Relaxed crystal structures

ZnSnSb2 (I-42d), no spin, relaxed in r2SCAN+rVV10:
{"group": "I-42d", "cell": {"a": 6.278, "c": 12.603}, "sites": [["Zn", "4a", 0, 0, 0], ["Sn", "4b", 0, 0, 0.5], ["Sb", "8d", 0.2234, 0.25, 0.125]]}

MgSnSb2 (I-42d), no spin, relaxed in r2SCAN+rVV10:
{"group": "I-42d", "cell": {"a": 6.537, "c": 12.845}, "sites": [["Mg", "4a", 0, 0, 0], ["Sn", "4b", 0, 0, 0.5], ["Sb", "8d", 0.2489, 0.25, 0.125]]}

BeSnSb2 (I-42d), no spin, relaxed in r2SCAN+rVV10:
{"group": "I-42d", "cell": {"a": 6.051, "c": 12.148}, "sites": [["Be", "4a", 0, 0, 0], ["Sn", "4b", 0, 0, 0.5], ["Sb", "8d", 0.1979, 0.25, 0.125]]}

BeGa32Sn8Sb16Te8 (P1), no spin, relaxed in r2SCAN+rVV10:
{"group": "P1", "cell": {"a": 12.269, "b": 12.269, "c": 12.334, "alpha": 89.92, "beta": 90.08, "gamma": 89.93}, "sites": [["Be", "1a", 0.1282, 0.1261, 0.1287], ["Ga", "1a", 0.0051, 0.2414, 0.0068], ["Ga", "1a", 0.6192, 0.1204, 0.1273], ["Ga", "1a", 0.1219, 0.6222, 0.1272], ["Ga", "1a", 0.6188, 0.6225, 0.1266], ["Ga", "1a", 0.3806, 0.3797, 0.1278], ["Ga", "1a", 0.8791, 0.3828, 0.135], ["Ga", "1a", 0.3762, 0.8826, 0.1286], ["Ga", "1a", 0.8806, 0.8806, 0.127], ["Ga", "1a", 0.1232, 0.3831, 0.8703], ["Ga", "1a", 0.62, 0.3794, 0.8736], ["Ga", "1a", 0.1199, 0.8808, 0.8749], ["Ga", "1a", 0.619, 0.8782, 0.8744], ["Ga", "1a", 0.3806, 0.119, 0.8731], ["Ga", "1a", 0.8806, 0.1082, 0.8718], ["Ga", "1a", 0.3807, 0.6205, 0.8734], ["Ga", "1a", 0.8787, 0.6209, 0.8732], ["Ga", "1a", 0.3714, 0.3698, 0.6253], ["Ga", "1a", 0.8698, 0.3707, 0.6262], ["Ga", "1a", 0.3701, 0.8704, 0.6262], ["Ga", "1a", 0.8707, 0.8688, 0.6257], ["Ga", "1a", 0.1308, 0.129, 0.6249], ["Ga", "1a", 0.6288, 0.1296, 0.625], ["Ga", "1a", 0.1298, 0.6321, 0.6252], ["Ga", "1a", 0.6299, 0.6298, 0.6266], ["Ga", "1a", 0.3668, 0.1266, 0.3701], ["Ga", "1a", 0.8713, 0.1289, 0.3731], ["Ga", "1a", 0.3702, 0.6302, 0.3736], ["Ga", "1a", 0.8709, 0.6301, 0.3747], ["Ga", "1a", 0.13, 0.3705, 0.3735], ["Ga", "1a", 0.6282, 0.3699, 0.375], ["Ga", "1a", 0.1315, 0.8735, 0.37], ["Ga", "1a", 0.629, 0.8707, 0.3734], ["Sn", "1a", 0.0118, 0.002, 0.0122], ["Sn", "1a", 0.4997, -0.0011, 0.0012], ["Sn", "1a", -0.0001, 0.5023, 0.0014], ["Sn", "1a", 0.5003, 0.4998, 0.0005], ["Sn", "1a", 0.2513, 0.2494, 0.4988], ["Sn", "1a", 0.7508, 0.2494, 0.4994], ["Sn", "1a", 0.2496, 0.7522, 0.4981], ["Sn", "1a", 0.7497, 0.75, 0.4996], ["Te", "1a", 0.0001, -0.001, 0.5002], ["Te", "1a", 0.4985, 0.0002, 0.4989], ["Te", "1a", 0.0003, 0.4998, 0.5005], ["Te", "1a", 0.4999, 0.5002, 0.5004], ["Te", "1a", 0.2521, 0.2461, 0.0042], ["Te", "1a", 0.7487, 0.249, 0.0004], ["Te", "1a", 0.2512, 0.7501, -0.0004], ["Te", "1a", 0.7507, 0.7507, 0.0006], ["Sb", "1a", 0.0068, 0.2432, 0.2497], ["Sb", "1a", 0.4993, 0.2492, 0.2516], ["Sb", "1a", 0, 0.75, 0.2509], ["Sb", "1a", 0.4981, 0.7518, 0.2499], ["Sb", "1a", 0.2417, 0.0066, 0.242], ["Sb", "1a", 0.7497, -0.0001, 0.2501], ["Sb", "1a", 0.2503, 0.5002, 0.2503], ["Sb", "1a", 0.7463, 0.5028, 0.2538], ["Sb", "1a", -0.0004, 0.2481, 0.7484], ["Sb", "1a", 0.5001, 0.2496, 0.7499], ["Sb", "1a", 0.0003, 0.7505, 0.7511], ["Sb", "1a", 0.4998, 0.7497, 0.7498], ["Sb", "1a", 0.2499, -0.0004, 0.75], ["Sb", "1a", 0.7467, -0.0041, 0.7473], ["Sb", "1a", 0.2529, 0.5024, 0.7466], ["Sb", "1a", 0.7497, 0.4997, 0.7503]]}
